Relaxed crystal structures

NaNb3Au2 (P4/mmm), relaxed in r2SCAN:
{"group": "P4/mmm", "cell": {"a": 3.305, "c": 10.585}, "sites": [["Nb", "1a", 0, 0, 0], ["Nb", "2h", 0.5, 0.5, 0.1456], ["Au", "2g", 0, 0, 0.2993], ["Na", "1d", 0.5, 0.5, 0.5]]}

NbAuB (Cmcm), relaxed in r2SCAN:
{"group": "Cmcm", "cell": {"a": 3.302, "b": 15.929, "c": 3.067}, "sites": [["Nb", "4c", 0, 0.4189, 0.25], ["Au", "4c", 0, 0.1957, 0.25], ["B", "4c", 0, 0.0243, 0.25]]}

TiNb2Au2 (I4mm), relaxed in r2SCAN:
{"group": "I4mm", "cell": {"a": 3.38, "c": 15.258}, "sites": [["Nb", "2a", 0, 0, 0], ["Nb", "2a", 0, 0, 0.402], ["Ti", "2a", 0, 0, 0.6042], ["Au", "2a", 0, 0, 0.1954], ["Au", "2a", 0, 0, 0.8004]]}

Nb2Au (P4/nmm), relaxed in PBEsol:
{"group": "P4/nmm", "origin": 2, "cell": {"a": 3.35, "c": 9.291}, "sites": [["Au", "2c", 0.25, 0.25, 0.0836], ["Nb", "2c", 0.25, 0.25, 0.4156], ["Nb", "2c", 0.25, 0.25, 0.7568]]}

Nb2ReAu2 (I4/mmm), relaxed in PBEsol:
{"group": "I4/mmm", "cell": {"a": 3.298, "c": 15.204}, "sites": [["Re", "2a", 0, 0, 0], ["Nb", "4e", 0, 0, 0.4022], ["Au", "4e", 0, 0, 0.1993]]}

TiNbAu (P4/nmm), relaxed in r2SCAN:
{"group": "P4/nmm", "origin": 2, "cell": {"a": 3.334, "c": 9.301}, "sites": [["Au", "2c", 0.25, 0.25, 0.0902], ["Nb", "2c", 0.25, 0.25, 0.419], ["Ti", "2c", 0.25, 0.25, 0.7587]]}

NbPdAu (Imm2), relaxed in PBEsol:
{"group": "Imm2", "cell": {"a": 2.857, "b": 3.981, "c": 8.436}, "sites": [["Nb", "2a", 0, 0, 0], ["Pd", "2a", 0, 0, 0.3362], ["Au", "2a", 0, 0, 0.6676]]}

NbPtAu (Imm2), relaxed in PBEsol:
{"group": "Imm2", "cell": {"a": 2.859, "b": 3.999, "c": 8.465}, "sites": [["Nb", "2a", 0, 0, 0], ["Pt", "2a", 0, 0, 0.3396], ["Au", "2a", 0, 0, 0.6684]]}

NbPtAu (Pmmn), relaxed in PBEsol:
{"group": "Pmmn", "origin": 2, "cell": {"a": 2.859, "b": 4.005, "c": 8.478}, "sites": [["Pt", "2a", 0.25, 0.25, 0.0862], ["Au", "2a", 0.25, 0.25, 0.4151], ["Nb", "2a", 0.25, 0.25, 0.7616]]}

Nb3PdAu (I4mm), relaxed in r2SCAN:
{"group": "I4mm", "cell": {"a": 3.352, "c": 15.332}, "sites": [["Nb", "2a", 0, 0, 0], ["Nb", "2a", 0, 0, 0.3993], ["Nb", "2a", 0, 0, 0.6045], ["Pd", "2a", 0, 0, 0.1973], ["Au", "2a", 0, 0, 0.7986]]}
